Relaxed structures from a DFT study of In on Al's site at the threading mixed (a+c) dislocation in AlN (P63mc)

They can include metastable forms and reference structures, such as a clean host or a free molecule. Learned potentials proposed many of the starting structures, and made any amorphous part.

The defect in the dipole's cell (Al335InN336, charge -1, net moment 1 μB), relaxed in r2SCAN:
672
Lattice="18.421 -18.8895 1.8583 18.7425 18.8895 -2.6399 0 0 9.9566" pbc="T T T"
N 16.724 11.74 -1.464
N 22.901 11.656 -1.538
Al 27.489 7.232 -1.4
N 19.841 11.698 -1.415
Al 25.94 9.852 -1.262
N 21.578 14.376 -1.264
N 15.388 14.483 -1.26
Al 13.501 9.948 -1.167
N 18.507 14.421 -1.211
Al 24.435 7.207 -1.077
Al 26.069 4.577 -1.043
Al 15.112 7.208 -1.004
Al 22.877 9.872 -0.994
Al 24.466 12.519 -1.01
N 20.406 17.101 -0.952
Al 18.259 7.218 -0.885
Al 21.367 7.203 -0.909
Al 16.658 9.923 -0.939
Al 19.788 9.897 -0.886
Al 15.157 12.65 -0.905
N 17.326 17.161 -0.927
Al 27.886 2.023 -0.774
Al 16.833 4.519 -0.801
Al 19.956 4.521 -0.772
Al 23.035 4.52 -0.844
Al 18.308 12.602 -0.776
Al 21.412 12.57 -0.81
Al 31.397 1.272 -0.663
Al 24.841 1.848 -0.683
Al 34.519 1.029 -0.609
Al 18.677 1.822 -0.583
Al 21.763 1.82 -0.61
Al 20.09 15.286 -0.551
Al 29.598 -0.509 -0.543
Al 16.986 15.336 -0.548
Al 26.665 -0.813 -0.416
N 31.877 4.687 -0.28
Al 18.914 18.012 -0.248
Al 9.444 0.453 -0.071
Al 33.416 3.719 -0.075
N 30.443 -4.257 0.037
N 7.096 4.408 -0.015
Al 28.665 -3.48 0.089
Al 6.558 0.776 0.061
Al 3.504 0.868 0.074
Al 13.179 -3.683 0.239
N 28.987 4.635 0.343
N 8.832 7.084 0.292
Al 5.432 3.535 0.392
N 10.397 9.886 0.423
Al 30.378 -6.134 0.494
N 10.377 4.263 0.477
N 27.442 7.246 0.48
N 8.725 -4.671 0.642
Al 8.622 3.432 0.602
N 11.966 7.108 0.642
N 25.901 9.879 0.622
Al 11.769 -6.377 0.717
Al 7.193 6.202 0.696
N 13.524 9.933 0.75
N 7.177 -7.28 0.799
Al 30.56 3.861 0.752
N 26.055 4.557 0.838
N 24.415 7.21 0.81
Al 29.021 6.393 0.901
N 15.128 7.192 0.908
N 22.853 9.888 0.898
N 24.417 12.559 0.877
Al 10.258 -9.025 0.986
Al 10.278 -3.879 1.009
Al 32.234 -3.414 1.038
N 32.67 -1.547 0.971
N 13.678 4.409 0.959
N 23.042 4.509 1.048
Al 10.364 6.122 1.035
N 18.269 7.212 1.019
N 21.365 7.202 0.987
Al 27.474 9.002 1.05
N 16.667 9.93 0.97
N 19.782 9.907 1.014
N 15.158 12.668 1.001
N 27.929 1.949 1.111
N 16.853 4.497 1.106
N 19.972 4.509 1.128
N 18.291 12.623 1.127
N 21.378 12.598 1.086
Al 8.748 -6.419 1.212
N 5.832 -4.579 1.177
N 31.408 1.404 1.234
N 24.86 1.825 1.215
Al 11.936 8.972 1.179
N 29.562 -0.551 1.336
N 34.508 1.051 1.294
N 12.5 1.611 1.327
N 15.603 1.764 1.311
N 18.696 1.804 1.319
N 21.782 1.805 1.29
Al 25.984 6.343 1.314
Al 13.511 11.781 1.341
N 20.032 15.324 1.347
N 16.922 15.365 1.347
Al 27.627 3.74 1.397
Al 13.556 6.261 1.411
Al 24.41 8.983 1.378
N 7.8 -1.973 1.505
N 20.512 -0.905 1.522
N 23.59 -0.897 1.498
N 26.652 -0.836 1.476
Al 12.159 3.441 1.537
Al 22.927 6.306 1.546
Al 15.075 9.028 1.455
N 4.737 -1.838 1.617
N 11.319 -1.335 1.634
N 14.348 -0.995 1.635
N 17.431 -0.916 1.565
Al 24.614 3.632 1.637
Al 16.713 6.319 1.595
Al 19.837 6.315 1.635
Al 18.219 9.019 1.587
Al 21.332 8.991 1.559
Al 16.687 11.737 1.616
Al 22.913 11.651 1.551
N 18.863 18.054 1.649
N 22.326 -14.39 1.716
N 19.215 -14.332 1.737
Al 7.391 -3.753 1.738
N 19.231 -3.612 1.747
N 22.32 -3.616 1.715
Al 34.28 -0.789 1.653
Al 15.32 3.586 1.714
Al 21.546 3.613 1.748
Al 19.829 11.69 1.664
Al 15.229 14.48 1.711
N 25.434 -3.593 1.753
Al 31.321 -0.522 1.776
N 9.416 0.483 1.792
Al 18.448 3.617 1.772
N 33.391 3.791 1.795
Al 18.449 14.398 1.849
Al 21.551 14.357 1.818
N 16.158 -14.261 1.9
N 20.932 -11.686 1.874
N 24.076 -11.742 1.926
N 22.542 -9.023 1.926
N 20.929 -6.317 1.867
N 24.05 -6.326 1.893
N 16.168 -3.633 1.864
Al 23.365 0.918 1.925
Al 26.462 0.991 1.861
Al 29.557 1.342 1.9
Al 18.853 -17.97 1.966
N 17.837 -11.642 1.98
N 19.427 -8.991 1.959
N 25.684 -9.04 2.037
N 17.838 -6.307 1.961
N 27.198 -6.281 2.049
Al 4.405 -3.646 1.995
N 28.593 -3.479 1.965
N 6.564 0.815 1.95
Al 14.126 0.836 2.008
N 3.518 0.895 1.973
Al 17.193 0.901 1.987
Al 20.276 0.909 1.967
Al 33.033 2.009 2.044
N 16.342 -8.978 2.137
N 13.152 -3.759 2.105
Al 17.283 17.124 2.143
Al 20.368 17.075 2.12
Al 20.736 -15.295 2.223
N 14.777 -6.341 2.189
Al 19.01 -1.8 2.202
Al 22.09 -1.799 2.167
Al 25.179 -1.767 2.164
Al 28.271 -1.638 2.163
Al 11.175 0.522 2.178
Al 17.672 -15.245 2.312
N 14.77 -11.604 2.259
Al 15.943 -1.823 2.282
Al 9.486 -1.483 2.336
Al 6.349 -1.02 2.287
N 5.452 3.567 2.299
Al 22.473 -12.619 2.425
N 30.401 -6.207 2.392
Al 20.8 -4.507 2.366
Al 23.907 -4.501 2.372
Al 12.898 -1.97 2.398
Al 3.251 -0.925 2.351
Al 19.375 -12.578 2.458
Al 20.98 -9.903 2.51
Al 24.1 -9.935 2.546
N 13.268 -8.974 2.458
Al 19.401 -7.2 2.522
Al 22.498 -7.214 2.482
Al 17.734 -4.505 2.451
Al 27.053 -4.432 2.491
N 8.636 3.433 2.492
N 30.424 3.726 2.522
Al 17.9 -9.878 2.624
Al 25.636 -7.205 2.574
N 11.717 -6.345 2.595
N 7.215 6.212 2.604
Al 16.32 -12.531 2.654
N 11.727 -11.598 2.681
Al 27.24 -9.959 2.73
Al 16.344 -7.202 2.696
Al 14.717 -4.552 2.656
Al 8.194 1.593 2.652
Al 5.113 1.74 2.663
Al 2.032 1.801 2.673
Al 28.789 -7.145 2.816
N 10.15 -3.664 2.78
Al 31.965 4.614 2.831
N 28.959 6.362 2.781
N 8.831 8.901 2.787
Al 14.841 -9.854 2.889
N 10.207 -8.998 2.866
N 27.426 8.979 2.933
Al 13.298 -7.211 3.018
Al 30.338 -4.353 2.967
N 32.124 -3.457 2.967
Al 7.096 4.369 3.048
N 10.418 6.117 2.958
Al 13.298 -12.481 3.056
N 8.692 -6.365 3.091
Al 11.707 -4.558 3.111
N 11.971 8.951 3.097
N 25.93 6.313 3.2
N 13.545 11.797 3.248
Al 11.789 -9.857 3.277
N 27.526 3.674 3.261
N 13.587 6.241 3.321
N 24.373 8.967 3.266
N 12.143 3.447 3.43
N 22.888 6.284 3.44
Al 8.799 7.073 3.353
N 15.097 9.024 3.365
N 22.899 11.656 3.44
Al 10.265 -7.252 3.46
N 34.222 -0.769 3.538
N 24.548 3.596 3.529
Al 29.098 4.614 3.464
N 16.711 6.304 3.5
N 19.814 6.299 3.535
N 18.219 9.02 3.49
N 21.315 8.985 3.455
Al 10.355 9.876 3.496
N 16.704 11.765 3.525
N 7.29 -3.668 3.603
N 31.291 -0.54 3.647
N 15.3 3.562 3.62
N 21.498 3.584 3.647
Al 10.42 4.295 3.562
Al 27.489 7.231 3.578
N 19.837 11.701 3.564
N 18.415 3.591 3.676
Al 11.949 7.126 3.704
Al 25.94 9.852 3.716
N 21.577 14.377 3.711
N 15.35 14.57 3.664
Al 8.842 -4.629 3.76
N 23.311 0.884 3.827
N 26.408 0.958 3.762
N 29.516 1.302 3.787
Al 13.495 9.96 3.813
N 18.507 14.426 3.751
N 18.861 -17.944 3.867
Al 7.223 -7.262 3.897
N 4.335 -3.6 3.885
N 14.099 0.8 3.904
N 17.156 0.866 3.886
N 20.23 0.876 3.868
N 33.017 2.048 3.922
Al 26.067 4.578 3.935
Al 24.435 7.208 3.902
Al 32.61 -1.694 4.011
Al 13.655 4.456 4.021
Al 15.11 7.213 3.973
Al 16.648 9.938 4.038
Al 22.876 9.872 3.984
Al 24.466 12.519 3.967
N 20.406 17.104 4.022
N 20.749 -15.27 4.125
N 18.963 -1.834 4.101
N 22.041 -1.831 4.068
N 25.127 -1.798 4.066
N 28.21 -1.672 4.052
N 11.155 0.551 4.053
Al 23.033 4.522 4.134
Al 18.256 7.222 4.092
Al 21.366 7.205 4.069
Al 19.786 9.899 4.092
Al 15.126 12.708 4.057
N 17.329 17.18 4.051
N 17.672 -15.219 4.206
N 15.899 -1.863 4.178
N 9.429 -1.38 4.237
N 6.291 -0.966 4.19
N 3.195 -0.879 4.25
Al 27.882 2.021 4.199
Al 16.832 4.521 4.177
Al 19.954 4.523 4.206
Al 18.305 12.61 4.201
Al 21.411 12.571 4.167
N 22.481 -12.6 4.327
Al 5.841 -4.601 4.274
N 17.685 -4.535 4.344
N 20.755 -4.532 4.264
N 23.853 -4.528 4.276
N 12.878 -2.025 4.276
Al 34.479 0.982 4.348
Al 31.386 1.241 4.303
Al 24.833 1.853 4.294
N 19.371 -12.56 4.354
N 20.969 -9.899 4.409
N 19.369 -7.211 4.417
N 22.477 -7.227 4.385
N 26.951 -4.476 4.38
Al 12.502 1.68 4.397
Al 15.587 1.796 4.386
Al 18.674 1.823 4.395
Al 21.758 1.822 4.368
Al 20.097 15.289 4.423
Al 17.023 15.352 4.424
N 16.302 -12.509 4.539
N 17.875 -9.872 4.515
N 24.101 -9.937 4.452
N 25.621 -7.229 4.484
N 14.653 -4.589 4.54
Al 29.559 -0.517 4.45
N 8.143 1.655 4.543
Al 17.375 -17.031 4.595
N 16.298 -7.216 4.585
Al 7.745 -2.046 4.604
Al 17.415 -0.891 4.643
Al 20.49 -0.887 4.6
Al 23.565 -0.877 4.578
Al 26.625 -0.798 4.559
N 1.987 1.843 4.572
N 5.072 1.786 4.562
N 28.764 -7.225 4.722
N 29.98 -4.498 4.729
Al 4.701 -1.869 4.694
Al 11.289 -1.214 4.729
Al 14.335 -0.951 4.711
N 31.877 4.674 4.696
Al 18.925 18.02 4.733
Al 19.247 -14.371 4.82
Al 22.344 -14.42 4.79
N 14.802 -9.859 4.775
Al 19.215 -3.595 4.827
Al 22.29 -3.6 4.792
Al 25.376 -3.571 4.835
N 13.255 -12.493 4.933
N 13.239 -7.238 4.902
Al 20.921 -6.306 4.944
Al 16.167 -3.607 4.95
Al 28.481 -3.489 4.939
Al 9.442 0.453 4.908
Al 33.415 3.699 4.899
Al 16.214 -14.308 4.992
Al 24.071 -11.754 4.995
Al 20.945 -11.701 4.953
Al 19.438 -8.991 5.04
Al 22.538 -9.021 5
Al 17.844 -6.295 5.045
Al 24.029 -6.311 4.963
N 11.622 -4.638 4.979
Al 6.554 0.776 5.039
N 7.094 4.406 4.963
Al 17.871 -11.659 5.067
Al 25.665 -9.038 5.103
Al 27.165 -6.257 5.106
Al 3.496 0.866 5.052
N 11.742 -9.879 5.158
Al 16.37 -8.978 5.226
Al 13.178 -3.683 5.218
N 10.208 -7.283 5.339
Al 14.798 -6.322 5.284
N 29.001 4.625 5.325
N 8.829 7.08 5.271
Al 14.827 -11.628 5.354
Al 30.278 -6.184 5.431
Al 5.43 3.534 5.37
N 10.385 9.872 5.413
N 10.377 4.262 5.456
N 27.446 7.242 5.458
Al 13.312 -8.988 5.553
N 8.725 -4.671 5.62
Al 8.621 3.432 5.58
N 11.967 7.107 5.621
N 25.903 9.876 5.6
Al 11.769 -6.377 5.695
Al 30.571 3.828 5.734
Al 7.191 6.199 5.675
N 13.534 9.932 5.729
Al 11.788 -11.628 5.78
N 7.176 -7.28 5.778
N 26.055 4.559 5.815
N 24.416 7.209 5.788
N 32.691 -1.488 5.926
N 13.678 4.409 5.938
Al 29.026 6.386 5.877
N 15.13 7.19 5.886
N 16.668 9.931 5.945
N 22.855 9.886 5.876
N 24.421 12.557 5.855
Al 10.258 -9.025 5.964
Al 10.278 -3.879 5.987
N 23.041 4.51 6.026
Al 10.364 6.121 6.013
N 18.269 7.212 5.996
N 21.366 7.202 5.965
Al 27.476 8.999 6.027
N 19.784 9.904 5.991
N 15.172 12.716 5.973
N 27.926 1.953 6.085
N 16.853 4.496 6.084
N 19.971 4.509 6.106
N 18.305 12.625 6.105
N 21.385 12.596 6.064
Al 8.748 -6.42 6.19
N 5.832 -4.579 6.155
N 31.398 1.439 6.197
N 24.853 1.832 6.193
Al 11.939 8.972 6.153
N 29.555 -0.525 6.327
N 34.506 1.08 6.252
N 12.5 1.611 6.306
N 15.603 1.764 6.289
N 18.695 1.803 6.297
N 21.779 1.805 6.269
Al 25.985 6.343 6.292
Al 13.519 11.786 6.31
N 20.075 15.327 6.322
N 17.05 15.379 6.327
Al 32.523 -3.248 6.435
Al 27.628 3.743 6.37
Al 13.557 6.26 6.389
Al 15.078 9.025 6.433
Al 24.412 8.982 6.356
N 17.328 -16.993 6.489
N 7.8 -1.972 6.482
N 17.43 -0.916 6.543
N 20.508 -0.904 6.501
N 23.58 -0.895 6.477
N 26.621 -0.808 6.452
Al 12.159 3.441 6.515
Al 22.928 6.307 6.524
Al 21.334 8.989 6.538
Al 22.917 11.649 6.529
N 4.736 -1.837 6.594
N 11.318 -1.335 6.612
N 14.347 -0.995 6.613
Al 34.308 -0.742 6.633
Al 24.612 3.636 6.617
Al 16.713 6.318 6.573
Al 19.837 6.315 6.613
Al 18.221 9.018 6.564
Al 16.695 11.735 6.581
Al 19.837 11.684 6.642
N 18.901 18.066 6.629
N 22.323 -14.392 6.694
N 19.208 -14.339 6.715
Al 7.392 -3.753 6.715
N 19.226 -3.612 6.726
N 22.306 -3.616 6.695
N 25.395 -3.589 6.743
Al 31.321 -0.498 6.748
Al 15.32 3.586 6.692
Al 21.546 3.614 6.727
N 20.926 -6.318 6.846
N 16.167 -3.633 6.842
N 28.404 -3.396 6.804
N 9.415 0.484 6.771
Al 26.455 1.008 6.843
Al 18.448 3.617 6.751
N 33.389 3.799 6.773
Al 18.521 14.393 6.843
Al 21.576 14.353 6.798
Al 15.444 14.479 6.812
Al 18.837 -17.978 6.943
N 16.153 -14.27 6.876
N 20.929 -11.689 6.852
N 24.075 -11.744 6.904
N 19.425 -8.993 6.937
N 22.54 -9.025 6.904
N 17.836 -6.308 6.939
N 24.043 -6.326 6.871
N 6.564 0.816 6.928
Al 20.275 0.909 6.946
Al 23.362 0.92 6.904
Al 29.554 1.361 6.885
N 17.834 -11.645 6.958
N 25.683 -9.041 7.016
N 27.19 -6.27 7.025
Al 4.407 -3.646 6.971
Al 14.126 0.836 6.987
N 3.518 0.897 6.95
Al 17.193 0.9 6.965
Al 33.033 2.02 7.029
N 16.341 -8.98 7.115
N 13.152 -3.76 7.084
Al 22.086 -1.799 7.148
Al 25.17 -1.761 7.145
Al 28.236 -1.6 7.117
Al 17.333 17.141 7.126
Al 20.393 17.075 7.102
Al 20.731 -15.298 7.201
N 14.77 -11.608 7.238
N 14.777 -6.342 7.168
Al 19.008 -1.801 7.181
Al 11.175 0.522 7.156
Al 17.663 -15.259 7.286
N 30.379 -6.312 7.347
Al 20.794 -4.508 7.346
Al 15.942 -1.823 7.26
Al 9.487 -1.483 7.315
Al 6.35 -1.019 7.265
Al 3.254 -0.924 7.328
N 5.453 3.569 7.277
Al 19.372 -12.582 7.436
Al 22.471 -12.62 7.404
N 13.268 -8.975 7.436
Al 17.731 -4.506 7.43
Al 23.891 -4.503 7.356
Al 12.897 -1.97 7.376
Al 20.979 -9.905 7.488
Al 24.098 -9.935 7.523
Al 19.399 -7.201 7.5
Al 22.496 -7.216 7.46
Al 25.634 -7.203 7.545
Al 27.026 -4.417 7.466
N 8.635 3.435 7.47
N 30.424 3.727 7.51
Al 16.318 -12.538 7.632
Al 17.899 -9.88 7.602
N 11.718 -6.346 7.574
Al 14.717 -4.553 7.635
Al 8.194 1.594 7.631
Al 5.114 1.741 7.642
N 7.218 6.219 7.584
N 11.729 -11.602 7.658
Al 27.234 -9.966 7.714
Al 16.343 -7.204 7.675
In 30.367 -4.14 7.709
Al 2.034 1.804 7.651
N 10.209 -9 7.845
Al 28.776 -7.16 7.797
N 10.152 -3.665 7.757
Al 31.963 4.621 7.81
N 28.959 6.364 7.758
Al 14.841 -9.858 7.868
N 10.418 6.12 7.935
N 27.426 8.979 7.911
Al 13.298 -12.492 8.032
Al 13.298 -7.213 7.996
Al 7.098 4.373 8.026
N 8.694 -6.366 8.068
Al 11.708 -4.559 8.089
N 11.976 8.956 8.07
N 27.526 3.672 8.237
N 25.93 6.312 8.179
N 24.374 8.967 8.245
N 13.572 11.782 8.229
Al 11.791 -9.861 8.255
N 32.606 -3.186 8.259
N 13.587 6.242 8.3
Al 8.804 7.083 8.333
N 15.103 9.017 8.344
Al 10.267 -7.254 8.437
N 12.143 3.448 8.408
Al 29.093 4.617 8.439
N 22.889 6.282 8.419
N 21.317 8.983 8.434
N 34.325 -0.671 8.523
N 24.55 3.594 8.509
Al 10.42 4.297 8.54
N 16.713 6.301 8.479
N 19.816 6.296 8.513
N 18.226 9.012 8.467
Al 10.378 9.906 8.471
N 7.296 -3.668 8.581
N 31.343 -0.492 8.615
N 15.3 3.562 8.599
N 21.5 3.582 8.626
Al 8.846 -4.63 8.737
N 26.421 0.953 8.747
N 18.416 3.59 8.654
Al 11.949 7.129 8.681
N 18.86 -17.937 8.844
N 20.233 0.875 8.847
N 23.318 0.881 8.806
N 29.526 1.315 8.774
Al 7.226 -7.265 8.875
N 4.351 -3.6 8.862
N 14.1 0.8 8.882
N 17.158 0.866 8.865
N 33.034 2.07 8.913
N 22.055 -1.832 9.049
N 25.157 -1.799 9.049
N 28.268 -1.69 9.029
N 11.157 0.551 9.03
Al 13.655 4.456 8.999
N 20.75 -15.268 9.103
N 18.969 -1.834 9.08
Al 32.75 -1.524 9.051
N 17.672 -15.212 9.18
N 20.771 -4.53 9.245
N 15.902 -1.863 9.156
N 9.432 -1.381 9.216
N 6.298 -0.965 9.167
N 3.211 -0.876 9.228
N 19.372 -12.558 9.332
N 22.483 -12.597 9.306
Al 5.85 -4.603 9.253
N 17.69 -4.534 9.323
N 23.898 -4.524 9.262
N 12.88 -2.025 9.255
N 20.972 -9.896 9.387
N 24.107 -9.93 9.431
N 19.373 -7.209 9.396
N 22.486 -7.223 9.363
N 27.107 -4.45 9.392
Al 12.502 1.68 9.376
Al 15.588 1.796 9.364
N 16.303 -12.506 9.517
N 17.877 -9.87 9.494
N 25.643 -7.215 9.46
N 14.655 -4.588 9.519
N 8.146 1.656 9.521
N 5.078 1.788 9.541
Al 17.377 -17.02 9.571
N 27.263 -9.968 9.629
N 16.299 -7.215 9.563
Al 7.749 -2.047 9.582
Al 17.419 -0.892 9.621
Al 20.498 -0.888 9.579
Al 23.583 -0.88 9.556
N 1.999 1.849 9.55
N 28.823 -7.149 9.718
Al 4.711 -1.87 9.673
Al 11.291 -1.214 9.708
Al 14.337 -0.951 9.689
Al 19.248 -14.368 9.798
Al 22.345 -14.418 9.768
N 14.802 -9.858 9.753
Al 19.223 -3.595 9.805
Al 22.313 -3.6 9.77
Al 25.445 -3.568 9.811
N 13.255 -12.49 9.91
Al 20.947 -11.699 9.931
N 13.24 -7.237 9.88
Al 20.927 -6.305 9.923
Al 24.042 -6.309 9.944
Al 16.17 -3.607 9.928
Al 16.214 -14.304 9.971
Al 24.073 -11.75 9.974
Al 17.872 -11.657 10.045
Al 19.44 -8.989 10.019
Al 22.54 -9.018 9.979
Al 17.846 -6.295 10.023
N 11.623 -4.637 9.957
N 11.742 -9.878 10.136
Al 25.671 -9.03 10.084
Al 27.188 -6.254 10.099
Al 16.371 -8.977 10.204
Al 14.826 -11.626 10.331
N 10.208 -7.283 10.317
Al 14.799 -6.322 10.262
Al 13.312 -8.987 10.531
Al 11.787 -11.627 10.758
N 17.354 -16.967 11.47
